Relaxed structures: Fm-3m Rh(111) on P-3m1 TiS2(0001)

7 cells of Rh(111) on 4 of TiS2(0001), with [3-1-2] along [11-20]; the film is strained by −3.9% and −3.9% in the plane and +2.3% along its normal. The learned potential PET-MAD placed the film on the substrate, for up to three pairs of terminations. DFT then relaxed up to 6 Å on each side of the interface, with the rest of the substrate held and the rest of the film rigid, and the same atoms of each slab alone.

The interface (Rh42S32Ti16), relaxed in r2SCAN+rVV10:
90
Lattice="6.8243 0 0 -3.4122 5.9101 0 0 0 48" pbc="T T F"
S 1.704 0.979 7.376
S 5.116 0.979 7.376
S -0.002 3.934 7.376
S 3.41 3.934 7.376
Ti 1.701 2.942 8.787
Ti 5.113 2.942 8.787
Ti -0.005 5.897 8.787
Ti 3.407 5.897 8.787
S -0.002 1.965 10.191
S 3.411 1.965 10.191
S -1.708 4.92 10.191
S 1.704 4.92 10.191
S 1.706 0.985 13.101
S 5.118 0.985 13.101
S 0 3.94 13.101
S 3.412 3.94 13.101
Ti 0 0 14.508
Ti 3.412 0 14.508
Ti -1.706 2.955 14.508
Ti 1.706 2.955 14.508
S 0 1.97 15.914
S 3.412 1.97 15.914
S -1.706 4.925 15.914
S 1.706 4.925 15.914
S 1.706 0.985 18.825
S 5.118 0.985 18.825
S 0 3.94 18.825
S 3.412 3.94 18.825
Ti 0 0 20.232
Ti 3.412 0 20.232
Ti -1.706 2.955 20.232
Ti 1.706 2.955 20.232
S 0 1.97 21.638
S 3.412 1.97 21.638
S -1.706 4.925 21.638
S 1.706 4.925 21.638
S 5.097 0.938 24.498
S 0.035 3.939 24.497
S 3.381 3.964 24.497
S 1.701 0.976 24.567
Ti 5.113 2.946 25.761
Ti 6.796 0.017 25.919
Ti 1.733 2.959 25.923
Ti -0.011 5.866 25.922
S 3.478 1.94 27.307
S -0.025 2.034 27.307
S -1.766 4.865 27.311
S 1.7 4.914 27.497
Rh 6.083 0.116 29.547
Rh 4.105 1.825 29.507
Rh -0.262 2.626 29.508
Rh 2.171 3.494 29.539
Rh -2.185 4.354 29.508
Rh 0.229 5.194 29.53
Rh 1.689 0.964 29.647
Rh 4.613 0.404 31.769
Rh 0.218 1.232 31.789
Rh 2.662 2.102 31.784
Rh 5.104 2.932 31.756
Rh 0.712 3.773 31.768
Rh 3.157 4.619 31.769
Rh -1.22 5.462 31.787
Rh 3.151 0.682 33.997
Rh 5.587 1.526 33.992
Rh 1.196 2.373 33.998
Rh 3.635 3.212 33.991
Rh -0.752 4.059 33.989
Rh 1.686 4.903 34.008
Rh -2.701 5.742 33.999
Rh 6.074 0.113 36.242
Rh 1.687 0.957 36.242
Rh 4.125 1.802 36.242
Rh -0.263 2.646 36.242
Rh 2.175 3.49 36.242
Rh -2.212 4.335 36.242
Rh 0.225 5.179 36.242
Rh 4.617 0.388 38.453
Rh 0.23 1.232 38.453
Rh 2.667 2.076 38.453
Rh 5.104 2.921 38.453
Rh 0.717 3.765 38.453
Rh 3.154 4.609 38.453
Rh -1.233 5.453 38.453
Rh 3.153 0.67 40.661
Rh 5.591 1.515 40.661
Rh 1.203 2.359 40.661
Rh 3.641 3.203 40.661
Rh -0.746 4.048 40.661
Rh 1.691 4.892 40.661
Rh -2.696 5.736 40.661

The strained slab of Fm-3m Rh(111) alone (Rh42), relaxed in r2SCAN+rVV10:
42
Lattice="6.8243 0 0 -3.4122 5.9101 0 0 0 25.6" pbc="T T F"
Rh 6.074 0.109 7.263
Rh 1.687 0.954 7.263
Rh 4.125 1.798 7.263
Rh -0.263 2.642 7.263
Rh 2.175 3.487 7.263
Rh -2.212 4.331 7.263
Rh 0.225 5.175 7.263
Rh 4.611 0.391 9.467
Rh 0.224 1.235 9.467
Rh 2.661 2.079 9.467
Rh 5.098 2.924 9.467
Rh 0.711 3.768 9.467
Rh 3.148 4.612 9.467
Rh -1.239 5.456 9.467
Rh 3.146 0.674 11.678
Rh 5.584 1.518 11.678
Rh 1.197 2.363 11.678
Rh 3.634 3.207 11.678
Rh -0.753 4.051 11.678
Rh 1.684 4.896 11.678
Rh -2.703 5.74 11.678
Rh 6.07 0.115 13.917
Rh 1.683 0.959 13.917
Rh 4.12 1.803 13.917
Rh -0.267 2.648 13.917
Rh 2.17 3.492 13.917
Rh -2.217 4.336 13.917
Rh 0.22 5.18 13.917
Rh 4.612 0.389 16.129
Rh 0.225 1.234 16.129
Rh 2.662 2.078 16.129
Rh 5.1 2.922 16.129
Rh 0.712 3.766 16.129
Rh 3.15 4.611 16.129
Rh -1.237 5.455 16.129
Rh 3.149 0.672 18.337
Rh 5.586 1.516 18.337
Rh 1.199 2.361 18.337
Rh 3.636 3.205 18.337
Rh -0.751 4.049 18.337
Rh 1.686 4.894 18.337
Rh -2.701 5.738 18.337
